Relaxed surfaces of Ta7N9 (Immm)

Miller indices refer to the conventional cell with roughly a = 9.2 Å, b = 9.2 Å, c = 4.3 Å. A slab's termination, or an adsorbate's site, needn't be the most stable one. Unless it was free, the lattice is the bulk crystal's, which may come from another functional.

A (001) slab (45 N and 35 Ta atoms), relaxed in r2SCAN:
80
Lattice="9.2433 0 0 0 9.2515 0 0 0 23.4205" pbc="T T F"
N 4.622 4.626 7.202
N 1.539 4.626 7.295
N 7.704 4.626 7.295
N 1.433 1.651 7.414
N 7.81 1.651 7.414
N 1.433 7.601 7.414
N 7.81 7.601 7.414
N 4.622 1.867 7.52
N 4.622 7.385 7.52
Ta 0 0 7.59
Ta 3.025 3.086 7.601
Ta 6.219 3.086 7.601
Ta 3.025 6.165 7.601
Ta 6.219 6.165 7.601
Ta 0 3.213 7.706
Ta 0 6.038 7.706
Ta 4.622 4.626 9.506
N 0 0 9.605
N 3.159 0 9.575
N 6.084 0 9.575
Ta 1.657 1.435 9.564
Ta 4.622 1.414 9.574
Ta 7.586 1.435 9.564
N 0 2.96 9.604
N 3.099 3.083 9.595
N 6.144 3.083 9.595
N 3.099 6.168 9.595
N 6.144 6.168 9.595
N 0 6.291 9.604
Ta 1.657 7.816 9.564
Ta 4.622 7.837 9.574
Ta 7.586 7.816 9.564
Ta 0 0 11.71
N 1.472 1.577 11.71
N 7.771 1.577 11.71
N 4.622 1.791 11.71
Ta 2.97 3.059 11.71
Ta 6.273 3.059 11.71
Ta 0 3.25 11.71
N 1.544 4.626 11.71
N 4.622 4.626 11.71
N 7.699 4.626 11.71
Ta 0 6.002 11.71
Ta 2.97 6.192 11.71
Ta 6.273 6.192 11.71
N 4.622 7.461 11.71
N 1.472 7.674 11.71
N 7.771 7.674 11.71
N 0 0 13.816
N 3.159 0 13.845
N 6.084 0 13.845
Ta 4.622 1.414 13.846
N 0 2.96 13.817
N 3.099 3.083 13.826
N 6.144 3.083 13.826
N 3.099 6.168 13.826
N 6.144 6.168 13.826
N 0 6.291 13.817
Ta 4.622 7.837 13.846
Ta 1.657 1.435 13.857
Ta 7.586 1.435 13.857
Ta 4.622 4.626 13.915
Ta 1.657 7.816 13.857
Ta 7.586 7.816 13.857
Ta 0 3.213 15.715
Ta 0 6.038 15.715
Ta 0 0 15.831
Ta 3.025 3.086 15.82
Ta 6.219 3.086 15.82
Ta 3.025 6.165 15.82
Ta 6.219 6.165 15.82
N 4.622 1.867 15.901
N 4.622 7.385 15.901
N 1.433 1.651 16.007
N 7.81 1.651 16.007
N 1.433 7.601 16.007
N 7.81 7.601 16.007
N 1.539 4.626 16.126
N 7.704 4.626 16.126
N 4.622 4.626 16.218

A (110) slab (18 N and 14 Ta atoms), relaxed in r2SCAN with the first 11 atoms held:
32
Lattice="4.2603 0 0 2.1301 6.5389 0 0 0 26.0142" pbc="T T F"
Ta 2.13 0.061 11.756
Ta 2.13 4.262 11.777
N 2.13 2.184 11.866
N 2.13 6.503 11.912
N 4.26 4.51 12.025
Ta 2.13 2.296 13.989
N 2.13 4.398 14.018
Ta 0 0 14.052
N 2.13 0 14.052
N 4.26 2.14 14.086
Ta 4.26 4.243 14.115
N 4.26 0.148 7.263
N 4.26 4.385 7.28
N 2.13 2.236 7.458
Ta 4.26 2.277 7.626
Ta 2.13 4.52 7.742
Ta 4.26 6.505 7.691
N 4.26 2.107 9.637
Ta 2.13 6.508 9.626
N 2.13 0.067 9.681
N 2.13 4.339 9.709
Ta 2.13 2.292 9.816
N 2.13 2.047 16.044
N 4.26 0.044 16.241
Ta 4.26 2.302 16.318
N 4.26 4.37 16.305
Ta 4.26 6.509 16.303
Ta 4.26 0.093 18.272
Ta 4.26 4.252 18.29
N 4.26 2.251 18.377
N 4.26 6.517 18.391
N 2.13 4.657 18.685
